Relaxed structures from a DFT study of SiH3(NiPr2) adsorbed on Ge(100)-(2×1), with one Cl on each dimer atom

They can include metastable forms and reference structures, such as a clean host or a free molecule. Learned potentials proposed many of the starting structures, and made any amorphous part.

A slab (C6Cl8Ge56H33NSi), relaxed in r2SCAN+rVV10 with the first 32 atoms held:
105
Lattice="11.3135 0 0 0 11.3135 0 0 0 32" pbc="T T F"
H 3.676 0.848 5.005
H 9.331 0.846 5
H 4.809 1.98 5.005
H 10.467 1.982 5
H 0.846 3.675 5
H 6.505 3.676 5.005
H 1.982 4.811 5
H 7.637 4.809 5.005
H 3.675 6.503 5
H 9.333 6.505 5.005
H 4.811 7.639 5
H 10.465 7.637 5.005
H 0.848 9.333 5.005
H 6.503 9.331 5
H 1.98 10.465 5.005
H 7.639 10.467 5
Ge 2.828 0 5.937
Ge 8.485 0 5.937
Ge 0 2.828 5.937
Ge 5.657 2.828 5.937
Ge 2.828 5.657 5.937
Ge 8.485 5.657 5.937
Ge 0 8.485 5.937
Ge 5.657 8.485 5.937
Ge 1.414 1.414 7.351
Ge 7.071 1.414 7.351
Ge 4.243 4.243 7.351
Ge 9.899 4.243 7.351
Ge 1.414 7.071 7.351
Ge 7.071 7.071 7.351
Ge 4.243 9.899 7.351
Ge 9.899 9.899 7.351
Ge 11.295 0.018 8.758
Ge 2.809 2.847 8.756
Ge 8.504 2.809 8.758
Ge 0.02 5.637 8.757
Ge 5.638 5.676 8.758
Ge 2.848 8.465 8.758
Ge 8.466 8.504 8.756
Ge 5.676 11.294 8.757
Ge 4.242 1.414 10.092
Ge 7.07 4.242 10.094
Ge 9.9 7.071 10.091
Ge 1.416 9.899 10.095
Ge 9.9 1.413 10.242
Ge 1.415 4.241 10.241
Ge 4.243 7.071 10.243
Ge 7.072 9.899 10.241
Ge 2.831 0 11.469
Ge 5.653 2.828 11.467
Ge 8.486 5.657 11.465
Ge 0.001 8.483 11.466
Ge 8.485 -0.001 11.695
Ge 0.001 2.828 11.695
Ge 2.829 5.654 11.695
Ge 5.659 8.486 11.696
Ge 1.479 1.352 13.009
Ge 7.008 1.479 13.004
Ge 4.305 4.18 13.012
Ge 9.835 4.303 13.004
Ge 7.135 7.007 13.007
Ge 1.352 7.13 13.007
Ge 9.962 9.834 13.006
Ge 4.185 9.963 13.012
Ge 5.138 0.526 14.265
Ge 3.349 2.307 14.267
Ge 7.965 3.347 14.259
Ge 6.185 5.131 14.258
Ge 10.791 6.174 14.258
Ge 9.01 7.959 14.259
Ge 2.309 9.003 14.257
Ge 0.527 10.785 14.253
Cl 5.67 0.018 16.29
Cl 2.817 2.82 16.289
Cl 8.472 2.821 16.284
Cl 11.303 5.645 16.281
Cl 5.671 5.655 16.281
Cl 2.824 8.487 16.282
Cl 8.501 8.487 16.283
Cl 0.012 11.287 16.283
H 8.568 0.289 17.66
H 10.795 2.263 18.014
H 6.36 3.412 18.662
H 10.574 3.892 18.654
H 7.93 10.321 18.7
C 8.509 11.247 18.688
C 10.851 2.869 18.918
H 8.301 4.85 19.003
H 9.519 11.002 19.026
H 6.838 1.144 19.188
H 0.573 2.878 19.268
N 8.523 2.28 19.523
Si 7.532 3.692 19.525
C 7.845 0.973 19.587
C 9.919 2.325 19.997
H 10.216 1.293 20.204
H 7.007 4.092 20.866
C 7.695 0.453 21.018
H 7.123 10.836 21.03
H 9.831 4.17 21.142
C 10.07 3.114 21.297
H 8.671 0.245 21.465
H 7.181 1.181 21.647
H 11.099 3.064 21.66
H 9.409 2.728 22.073

A slab (C6Cl8Ge56H33NSi), relaxed in r2SCAN+rVV10 with the first 32 atoms held:
105
Lattice="11.3135 0 0 0 11.3135 0 0 0 32" pbc="T T F"
H 3.676 0.848 5.005
H 9.331 0.846 5
H 4.809 1.98 5.005
H 10.467 1.982 5
H 0.846 3.675 5
H 6.505 3.676 5.005
H 1.982 4.811 5
H 7.637 4.809 5.005
H 3.675 6.503 5
H 9.333 6.505 5.005
H 4.811 7.639 5
H 10.465 7.637 5.005
H 0.848 9.333 5.005
H 6.503 9.331 5
H 1.98 10.465 5.005
H 7.639 10.467 5
Ge 2.828 0 5.937
Ge 8.485 0 5.937
Ge 0 2.828 5.937
Ge 5.657 2.828 5.937
Ge 2.828 5.657 5.937
Ge 8.485 5.657 5.937
Ge 0 8.485 5.937
Ge 5.657 8.485 5.937
Ge 1.414 1.414 7.351
Ge 7.071 1.414 7.351
Ge 4.243 4.243 7.351
Ge 9.899 4.243 7.351
Ge 1.414 7.071 7.351
Ge 7.071 7.071 7.351
Ge 4.243 9.899 7.351
Ge 9.899 9.899 7.351
Ge 11.295 0.019 8.758
Ge 2.809 2.848 8.756
Ge 8.505 2.809 8.758
Ge 0.019 5.638 8.757
Ge 5.638 5.677 8.758
Ge 2.848 8.466 8.758
Ge 8.466 8.505 8.757
Ge 5.676 11.294 8.757
Ge 4.243 1.415 10.092
Ge 7.072 4.245 10.093
Ge 9.9 7.074 10.091
Ge 1.416 9.899 10.095
Ge 9.901 1.415 10.242
Ge 1.415 4.243 10.241
Ge 4.243 7.072 10.243
Ge 7.072 9.9 10.242
Ge 2.832 0.001 11.468
Ge 5.658 2.828 11.465
Ge 8.486 5.662 11.465
Ge 0.001 8.485 11.469
Ge 8.486 0 11.696
Ge 0.002 2.83 11.695
Ge 2.828 5.657 11.695
Ge 5.659 8.487 11.697
Ge 1.48 1.354 13.008
Ge 7.012 1.481 13.006
Ge 4.307 4.181 13.005
Ge 9.835 4.308 13.002
Ge 7.135 7.011 13.01
Ge 1.352 7.133 13.011
Ge 9.962 9.837 13.01
Ge 4.184 9.964 13.012
Ge 5.142 0.526 14.262
Ge 3.356 2.306 14.258
Ge 7.967 3.354 14.259
Ge 6.181 5.133 14.256
Ge 10.789 6.179 14.261
Ge 9.008 7.965 14.267
Ge 2.308 9.008 14.261
Ge 0.526 10.792 14.258
Cl 5.678 0.021 16.285
Cl 2.83 2.819 16.281
Cl 8.504 2.863 16.284
Cl 11.307 5.649 16.283
Cl 5.647 5.654 16.274
Cl 2.824 8.495 16.286
Cl 8.496 8.486 16.291
Cl 0.013 11.312 16.283
H 11.059 2.769 17.666
H 9.092 0.699 18.199
H 8.102 5.224 18.492
H 7.444 1.031 18.738
C 0.112 2.878 18.687
H 1.077 3.389 18.653
H 6.546 3.4 18.967
C 8.441 0.734 19.073
H 0.288 1.88 19.098
H 10.325 4.656 19.057
Si 7.742 4.142 19.441
N 9.095 3.077 19.536
C 10.44 3.676 19.535
H 8.372 11.042 19.496
C 8.973 1.724 20.106
H 9.982 1.405 20.384
H 7.359 4.795 20.73
C 10.984 3.912 20.946
H 0.635 4.423 20.907
H 7.086 1.976 21.157
C 8.123 1.703 21.375
H 11.134 2.967 21.473
H 10.294 4.523 21.531
H 8.11 0.703 21.814
H 8.508 2.403 22.118

A slab (C6Cl8Ge56H33NSi), relaxed in r2SCAN+rVV10 with the first 32 atoms held:
105
Lattice="11.3135 0 0 0 11.3135 0 0 0 32" pbc="T T F"
H 3.676 0.848 5.005
H 9.331 0.846 5
H 4.809 1.98 5.005
H 10.467 1.982 5
H 0.846 3.675 5
H 6.505 3.676 5.005
H 1.982 4.811 5
H 7.637 4.809 5.005
H 3.675 6.503 5
H 9.333 6.505 5.005
H 4.811 7.639 5
H 10.465 7.637 5.005
H 0.848 9.333 5.005
H 6.503 9.331 5
H 1.98 10.465 5.005
H 7.639 10.467 5
Ge 2.828 0 5.937
Ge 8.485 0 5.937
Ge 0 2.828 5.937
Ge 5.657 2.828 5.937
Ge 2.828 5.657 5.937
Ge 8.485 5.657 5.937
Ge 0 8.485 5.937
Ge 5.657 8.485 5.937
Ge 1.414 1.414 7.351
Ge 7.071 1.414 7.351
Ge 4.243 4.243 7.351
Ge 9.899 4.243 7.351
Ge 1.414 7.071 7.351
Ge 7.071 7.071 7.351
Ge 4.243 9.899 7.351
Ge 9.899 9.899 7.351
Ge 11.294 0.019 8.758
Ge 2.809 2.848 8.758
Ge 8.505 2.809 8.756
Ge 0.019 5.638 8.757
Ge 5.638 5.676 8.758
Ge 2.848 8.466 8.756
Ge 8.466 8.505 8.758
Ge 5.676 11.294 8.757
Ge 4.243 1.414 10.094
Ge 7.071 4.242 10.093
Ge 9.901 7.072 10.093
Ge 1.417 9.9 10.092
Ge 9.9 1.416 10.242
Ge 1.414 4.243 10.243
Ge 4.241 7.071 10.242
Ge 7.07 9.9 10.242
Ge 2.83 -0.001 11.469
Ge 5.657 2.828 11.467
Ge 8.486 5.657 11.465
Ge 0.004 8.485 11.466
Ge 8.486 0.002 11.693
Ge 0 2.83 11.697
Ge 2.827 5.657 11.698
Ge 5.654 8.486 11.695
Ge 1.478 1.352 13.01
Ge 7.009 1.478 13.009
Ge 4.305 4.178 13.009
Ge 9.838 4.309 13.009
Ge 7.132 7.008 13.001
Ge 1.35 7.134 13.013
Ge 9.961 9.836 13
Ge 4.179 9.961 13.013
Ge 5.138 0.521 14.264
Ge 3.352 2.304 14.264
Ge 7.963 3.355 14.257
Ge 6.179 5.137 14.257
Ge 10.781 6.189 14.261
Ge 8.998 7.971 14.255
Ge 2.304 9.008 14.267
Ge 0.519 10.79 14.258
Cl 11.307 0.003 16.279
Cl 2.832 2.828 16.286
Cl 8.485 2.835 16.279
Cl 5.664 5.666 16.277
Cl 11.294 5.681 16.289
Cl 2.816 8.5 16.295
Cl 8.495 8.515 16.275
Cl 5.67 11.308 16.285
H 8.581 11.065 17.721
H 10.606 9.03 18.301
H 6.052 8.136 18.36
C 8.454 0.099 18.746
H 7.974 1.079 18.721
H 10.195 7.381 18.778
H 7.801 6.538 18.935
H 6.631 10.36 19.043
H 9.445 0.229 19.189
C 10.507 8.358 19.154
Si 7.066 7.751 19.373
N 8.162 9.072 19.535
C 7.602 10.433 19.549
H 0.174 8.245 19.622
C 9.489 8.898 20.155
H 9.825 9.892 20.466
H 6.325 7.384 20.618
H 6.858 0.616 20.932
C 7.343 10.952 20.965
H 9.145 7 21.158
C 9.435 8.025 21.408
H 6.698 10.266 21.518
H 8.276 11.065 21.521
H 10.416 7.978 21.886
H 8.716 8.415 22.129

A slab (C6Cl8Ge56H33NSi), relaxed in r2SCAN+rVV10 with the first 32 atoms held:
105
Lattice="11.3135 0 0 0 11.3135 0 0 0 32" pbc="T T F"
H 3.676 0.848 5.005
H 9.331 0.846 5
H 4.809 1.98 5.005
H 10.467 1.982 5
H 0.846 3.675 5
H 6.505 3.676 5.005
H 1.982 4.811 5
H 7.637 4.809 5.005
H 3.675 6.503 5
H 9.333 6.505 5.005
H 4.811 7.639 5
H 10.465 7.637 5.005
H 0.848 9.333 5.005
H 6.503 9.331 5
H 1.98 10.465 5.005
H 7.639 10.467 5
Ge 2.828 0 5.937
Ge 8.485 0 5.937
Ge 0 2.828 5.937
Ge 5.657 2.828 5.937
Ge 2.828 5.657 5.937
Ge 8.485 5.657 5.937
Ge 0 8.485 5.937
Ge 5.657 8.485 5.937
Ge 1.414 1.414 7.351
Ge 7.071 1.414 7.351
Ge 4.243 4.243 7.351
Ge 9.899 4.243 7.351
Ge 1.414 7.071 7.351
Ge 7.071 7.071 7.351
Ge 4.243 9.899 7.351
Ge 9.899 9.899 7.351
Ge 11.293 0.02 8.759
Ge 2.809 2.848 8.758
Ge 8.504 2.81 8.758
Ge 0.02 5.637 8.757
Ge 5.638 5.676 8.759
Ge 2.847 8.466 8.757
Ge 8.466 8.504 8.758
Ge 5.676 11.294 8.757
Ge 4.242 1.412 10.093
Ge 7.072 4.242 10.096
Ge 9.901 7.07 10.094
Ge 1.414 9.898 10.094
Ge 9.898 1.416 10.244
Ge 1.413 4.242 10.242
Ge 4.241 7.072 10.243
Ge 7.071 9.901 10.242
Ge 5.656 2.825 11.468
Ge 8.489 5.656 11.469
Ge 0 8.484 11.469
Ge 2.828 11.312 11.468
Ge 8.484 0.001 11.698
Ge 11.312 2.83 11.7
Ge 2.825 5.658 11.695
Ge 5.656 8.488 11.695
Ge 1.477 1.351 13.009
Ge 7.008 1.477 13.015
Ge 4.304 4.181 13.002
Ge 9.838 4.307 13.018
Ge 7.135 7.012 13.002
Ge 1.349 7.133 13.013
Ge 9.964 9.838 13.009
Ge 4.179 9.963 13.012
Ge 5.131 0.525 14.266
Ge 3.348 2.311 14.26
Ge 7.954 3.36 14.262
Ge 6.174 5.143 14.251
Ge 10.788 6.184 14.273
Ge 9.003 7.968 14.262
Ge 2.309 9.004 14.267
Ge 0.524 10.79 14.266
Cl 11.311 0 16.285
Cl 2.81 2.839 16.277
Cl 8.445 2.859 16.299
Cl 5.662 5.627 16.28
Cl 11.304 5.675 16.299
Cl 2.834 8.465 16.284
Cl 8.46 8.502 16.273
Cl 5.638 11.312 16.29
H 5.48 3.167 17.876
H 3.59 5.203 18.345
H 8.154 5.928 18.43
H 4.037 6.871 18.716
H 6.013 1.831 18.906
C 5.584 2.835 18.909
H 6.47 7.64 18.853
H 7.455 3.795 19.195
C 3.685 5.931 19.151
H 4.585 2.763 19.348
Si 7.146 6.432 19.394
N 5.995 5.177 19.64
H 2.696 6.108 19.58
C 6.479 3.789 19.694
C 4.664 5.439 20.214
H 4.289 4.483 20.593
H 7.884 6.87 20.619
H 7.122 2.292 21.129
C 6.697 3.298 21.127
H 5.06 7.395 21.076
C 4.723 6.404 21.396
H 5.755 3.257 21.678
H 7.378 3.96 21.665
H 3.735 6.526 21.845
H 5.411 6.043 22.163

A slab (C6Cl8Ge56H33NSi), relaxed in r2SCAN+rVV10 with the first 32 atoms held:
105
Lattice="11.3135 0 0 0 11.3135 0 0 0 32" pbc="T T F"
H 3.676 0.848 5.005
H 9.331 0.846 5
H 4.809 1.98 5.005
H 10.467 1.982 5
H 0.846 3.675 5
H 6.505 3.676 5.005
H 1.982 4.811 5
H 7.637 4.809 5.005
H 3.675 6.503 5
H 9.333 6.505 5.005
H 4.811 7.639 5
H 10.465 7.637 5.005
H 0.848 9.333 5.005
H 6.503 9.331 5
H 1.98 10.465 5.005
H 7.639 10.467 5
Ge 2.828 0 5.937
Ge 8.485 0 5.937
Ge 0 2.828 5.937
Ge 5.657 2.828 5.937
Ge 2.828 5.657 5.937
Ge 8.485 5.657 5.937
Ge 0 8.485 5.937
Ge 5.657 8.485 5.937
Ge 1.414 1.414 7.351
Ge 7.071 1.414 7.351
Ge 4.243 4.243 7.351
Ge 9.899 4.243 7.351
Ge 1.414 7.071 7.351
Ge 7.071 7.071 7.351
Ge 4.243 9.899 7.351
Ge 9.899 9.899 7.351
Ge 11.293 0.019 8.758
Ge 2.809 2.847 8.758
Ge 8.502 2.808 8.756
Ge 0.025 5.636 8.759
Ge 5.638 5.676 8.758
Ge 2.848 8.462 8.755
Ge 8.467 8.506 8.757
Ge 5.677 11.295 8.761
Ge 4.242 1.416 10.096
Ge 7.068 4.239 10.093
Ge 9.903 7.072 10.088
Ge 1.41 9.892 10.089
Ge 9.895 1.414 10.241
Ge 4.242 7.071 10.243
Ge 7.074 9.901 10.248
Ge 1.419 4.24 10.25
Ge 5.647 2.835 11.475
Ge 8.493 5.654 11.451
Ge 11.308 8.487 11.471
Ge 2.827 11.303 11.456
Ge 8.484 0.007 11.708
Ge 11.305 2.826 11.695
Ge 2.84 5.652 11.706
Ge 5.665 8.477 11.696
Ge 1.475 1.341 12.991
Ge 7.005 1.496 13.015
Ge 4.336 4.202 13.04
Ge 9.827 4.306 13.005
Ge 7.134 6.976 12.991
Ge 1.351 7.129 13.004
Ge 9.961 9.839 13.025
Ge 4.187 9.962 13.001
Ge 3.334 2.312 14.239
Ge 8.994 7.949 14.249
Ge 5.127 0.531 14.257
Ge 7.95 3.375 14.275
Ge 6.183 5.167 14.323
Ge 10.79 6.177 14.258
Ge 2.319 8.997 14.25
Ge 0.536 10.783 14.271
H 5.824 5.633 15.731
Cl 8.609 2.742 16.229
Cl 2.666 2.778 16.24
Cl 11.306 5.666 16.286
Cl 2.876 8.44 16.261
Cl 8.423 8.407 16.276
Cl 0.037 11.262 16.31
Cl 5.639 11.3 16.281
H 5.623 3.318 16.936
H 4.255 5.231 17.658
Si 5.204 4.175 18.069
H 3.499 0.813 18.527
Cl 6.947 5.206 18.58
H 5.803 1.688 18.668
H 2.169 4.56 18.834
H 1.841 2.865 19.207
N 4.544 3.201 19.283
C 4.055 0.772 19.464
C 5.121 1.864 19.509
H 4.52 11.101 19.547
C 2.164 3.815 19.633
H 4.055 5.799 20.174
H 3.348 0.872 20.291
C 3.551 3.687 20.259
H 1.43 4.129 20.378
C 5.948 1.801 20.791
H 6.734 2.557 20.779
H 6.411 0.818 20.896
C 3.99 4.994 20.913
H 3.494 2.93 21.045
H 4.97 4.887 21.379
H 5.326 1.967 21.674
H 3.27 5.305 21.672

A slab (C6Cl8Ge56H33NSi), relaxed in r2SCAN+rVV10 with the first 32 atoms held:
105
Lattice="11.3135 0 0 0 11.3135 0 0 0 32" pbc="T T F"
H 3.676 0.848 5.005
H 9.331 0.846 5
H 4.809 1.98 5.005
H 10.467 1.982 5
H 0.846 3.675 5
H 6.505 3.676 5.005
H 1.982 4.811 5
H 7.637 4.809 5.005
H 3.675 6.503 5
H 9.333 6.505 5.005
H 4.811 7.639 5
H 10.465 7.637 5.005
H 0.848 9.333 5.005
H 6.503 9.331 5
H 1.98 10.465 5.005
H 7.639 10.467 5
Ge 2.828 0 5.937
Ge 8.485 0 5.937
Ge 0 2.828 5.937
Ge 5.657 2.828 5.937
Ge 2.828 5.657 5.937
Ge 8.485 5.657 5.937
Ge 0 8.485 5.937
Ge 5.657 8.485 5.937
Ge 1.414 1.414 7.351
Ge 7.071 1.414 7.351
Ge 4.243 4.243 7.351
Ge 9.899 4.243 7.351
Ge 1.414 7.071 7.351
Ge 7.071 7.071 7.351
Ge 4.243 9.899 7.351
Ge 9.899 9.899 7.351
Ge 11.294 0.019 8.758
Ge 2.806 2.848 8.755
Ge 8.505 2.81 8.754
Ge 0.02 5.638 8.761
Ge 5.636 5.678 8.757
Ge 2.847 8.468 8.758
Ge 8.465 8.506 8.757
Ge 5.677 11.29 8.759
Ge 4.237 1.411 10.087
Ge 7.073 4.245 10.086
Ge 9.898 7.074 10.093
Ge 1.414 9.901 10.098
Ge 9.898 1.415 10.24
Ge 1.416 4.242 10.247
Ge 4.241 7.073 10.243
Ge 7.07 9.893 10.249
Ge 5.654 2.827 11.446
Ge 2.827 0.005 11.473
Ge 8.479 5.665 11.463
Ge 11.312 8.485 11.47
Ge 8.484 0.003 11.694
Ge 11.307 2.83 11.698
Ge 2.837 5.654 11.7
Ge 5.659 8.473 11.707
Ge 1.47 1.356 13.018
Ge 7.002 1.486 12.99
Ge 4.344 4.191 12.996
Ge 9.823 4.311 12.999
Ge 7.115 6.971 13.027
Ge 1.349 7.128 13.009
Ge 9.958 9.839 13.011
Ge 4.181 9.961 13.01
Ge 3.36 2.327 14.235
Ge 7.942 3.363 14.245
Ge 8.993 7.961 14.249
Ge 5.13 0.533 14.251
Ge 6.159 5.135 14.331
Ge 10.779 6.18 14.259
Ge 2.305 9.004 14.254
Ge 0.523 10.787 14.268
H 5.746 5.513 15.752
Cl 8.588 2.68 16.193
Cl 5.635 0.045 16.291
Cl 2.909 2.905 16.267
Cl 11.27 5.66 16.293
Cl 2.835 8.464 16.27
Cl 8.477 8.505 16.272
Cl 0.041 11.293 16.304
H 7.769 5.425 17.327
H 6.41 3.49 17.969
Cl 5.496 6.961 18.062
Si 7.223 5.911 18.612
H 6.753 1.256 18.909
H 4.454 2.328 18.912
C 6.34 3.371 19.058
H 4.291 4.083 19.085
H 8.194 2.256 19.155
H 8.095 6.904 19.268
C 7.146 2.131 19.43
C 4.862 3.211 19.407
N 6.93 4.595 19.635
H 7.093 1.928 20.502
H 4.719 3.082 20.483
C 6.944 4.698 21.107
H 5.058 5.763 21.237
H 8.966 3.946 21.293
H 8.851 5.709 21.304
H 6.478 6.813 21.283
H 6.508 3.77 21.484
C 8.37 4.79 21.642
C 6.079 5.849 21.612
H 8.373 4.791 22.734
H 6.052 5.86 22.703
